Relaxed point defects in Al2BiP (I-42d)

Each is one defect in a periodic cell, named by the atoms that it adds and removes. Nearby atoms may have rearranged, and its site needn't be the most stable one. Unless it was free, the lattice is the bulk crystal's, which may come from another functional.

One interstitial Zn atom (Al24Bi12P12Zn, charge +2), relaxed in HSE06:
49
Lattice="2.9507 -8.8521 -5.8252 2.9507 8.8521 -5.8252 8.8521 -2.9507 5.8252" pbc="T T T"
Bi 5.99 -2.92 -8.638
Al 4.52 1.102 -7.392
Al 4.387 -4.714 -7.214
Al 7.498 -1.092 -7.167
Bi 3.032 2.955 -5.951
P 5.884 -5.92 -5.83
Bi 8.851 -2.977 -5.784
P 5.899 0.006 -5.814
Al 4.684 -7.36 -4.353
Al 7.038 -4.425 -4.37
Al 13.021 -4.384 -4.384
Al 4.693 -1.475 -4.376
Al 10.611 -1.454 -4.38
Al 7.096 1.505 -4.372
Al 4.744 4.448 -4.387
P 5.896 -8.834 -2.927
Bi 2.937 -5.862 -2.922
Bi 8.792 -5.862 -2.891
P 11.787 -2.957 -2.935
P 5.873 -2.941 -2.927
Bi 2.95 0.023 -2.943
Bi 8.832 -0.005 -2.941
P 5.883 2.95 -2.922
Al 10.315 1.782 -1.567
Al 10.327 -4.147 -1.471
Al 7.366 -1.758 -1.49
Al 1.478 -1.736 -1.491
Al 4.403 1.765 -1.471
Al 7.344 4.186 -1.509
Al 10.277 -10.072 -1.425
Al 7.351 -7.639 -1.449
Al 4.426 -4.131 -1.449
P 8.845 -2.943 -0.053
Bi 5.844 -0.036 -0.057
P 8.832 -8.838 -0.016
Bi 5.889 -5.88 -0.001
Bi 11.775 -5.884 0.006
P 2.94 -2.928 -0.028
Bi 0.026 0.014 -0.018
P 8.849 2.945 -0.004
Al 10.018 -7.369 1.445
Al 7.662 -4.404 1.416
Al 10.044 -1.508 1.412
Al 7.462 1.48 1.434
Al 4.118 -1.479 1.457
Zn 10.248 1.47 1.465
P 8.854 -5.859 2.871
Bi 5.907 -2.945 2.877
P 8.822 -0.004 2.872

One interstitial Zn atom (Al24Bi12P12Zn, charge +1, atomic moments summing to 0.5 μB), relaxed in HSE06:
49
Lattice="2.9507 -8.8521 -5.8252 2.9507 8.8521 -5.8252 8.8521 -2.9507 5.8252" pbc="T T T"
Bi 5.891 -2.993 -8.778
P 8.821 -0.011 -8.757
Al 7.313 -1.204 -7.341
Al 4.424 1.205 -7.304
Al 4.447 -4.691 -7.248
P 5.887 -0.008 -5.867
P 5.923 -5.888 -5.806
Bi 2.959 -2.949 -5.801
Bi 8.835 -2.897 -5.83
Bi 2.95 8.84 -5.819
Zn 8.879 -5.888 -5.534
Al 4.697 -7.366 -4.376
Al 12.993 -4.446 -4.381
Al 10.627 -1.458 -4.36
Al 4.707 -1.444 -4.372
Al 7.089 1.471 -4.435
Al 4.703 4.414 -4.427
Al 7.031 -4.349 -4.299
Bi 8.84 0.013 -2.954
P 5.91 2.948 -3
Bi 2.948 -5.89 -2.93
P 5.872 -2.888 -2.87
P 11.815 -2.948 -2.943
Bi 2.949 -0.008 -2.909
Bi 8.85 -5.896 -2.766
Al 4.415 -4.145 -1.461
Al 1.462 -1.753 -1.464
Al 7.427 -1.741 -1.464
Al 10.321 1.745 -1.482
Al 4.439 1.767 -1.515
Al 7.388 4.149 -1.539
Al 10.332 -10.068 -1.435
Al 7.314 -7.723 -1.426
Al 10.403 -4.087 -1.417
P 8.854 -8.858 -0.011
Bi 5.91 -5.888 -0.018
P 2.94 -2.95 -0.027
P 8.87 -2.941 0.001
Bi 5.916 -0.041 0.034
Bi 11.785 -0.006 -0.031
P 8.842 2.921 -0.011
Al 7.668 -4.422 1.44
Al 10.029 -7.368 1.457
Al 4.098 -1.495 1.461
Al 10.068 -1.473 1.464
Al 7.736 1.411 1.533
P 8.839 -5.89 2.902
Bi 5.916 -2.924 2.881
P 8.897 -0.042 2.973

One interstitial Zn atom (Al24Bi12P12Zn), relaxed in HSE06:
49
Lattice="2.9507 -8.8521 -5.8252 2.9507 8.8521 -5.8252 8.8521 -2.9507 5.8252" pbc="T T T"
Bi 5.905 -2.989 -8.77
Al 4.436 -4.699 -7.261
Al 7.319 -1.171 -7.338
Al 4.402 1.212 -7.3
Bi 8.838 -2.849 -5.858
P 5.871 0.002 -5.87
P 5.896 -5.884 -5.818
Bi 2.975 -2.947 -5.804
Bi 2.95 8.839 -5.817
Zn 8.87 -5.894 -5.522
Al 4.7 -7.359 -4.386
Al 12.998 -4.455 -4.377
Al 4.703 -1.433 -4.357
Al 10.607 -1.444 -4.357
Al 7.082 1.477 -4.443
Al 4.709 4.411 -4.441
Al 7.05 -4.349 -4.332
P 5.917 2.954 -3.029
P 5.884 -8.859 -2.949
Bi 2.946 -5.894 -2.923
P 5.881 -2.898 -2.888
P 11.806 -2.947 -2.95
Bi 2.973 0.037 -2.887
Bi 8.833 0.027 -2.937
Bi 8.847 5.872 -2.902
Bi 8.837 -5.897 -2.745
Al 4.421 -4.143 -1.464
Al 7.43 -1.767 -1.463
Al 1.481 -1.733 -1.477
Al 4.507 1.806 -1.463
Al 10.326 1.763 -1.475
Al 7.327 4.11 -1.475
Al 10.321 -10.083 -1.449
Al 7.318 -7.724 -1.421
Al 10.403 -4.101 -1.418
P 8.862 -8.861 -0.01
Bi 5.912 -5.892 -0.017
P 8.883 -2.952 -0.003
P 2.942 -2.949 -0.034
Bi 5.906 -0.093 0.001
Bi 11.768 -0.002 -0.028
P 8.86 2.915 -0.003
Al 10.04 -7.365 1.449
Al 7.669 -4.415 1.444
Al 4.129 -1.521 1.469
Al 10.06 -1.482 1.473
Al 7.699 1.403 1.509
P 8.854 -5.886 2.898
P 8.877 -0.042 2.96
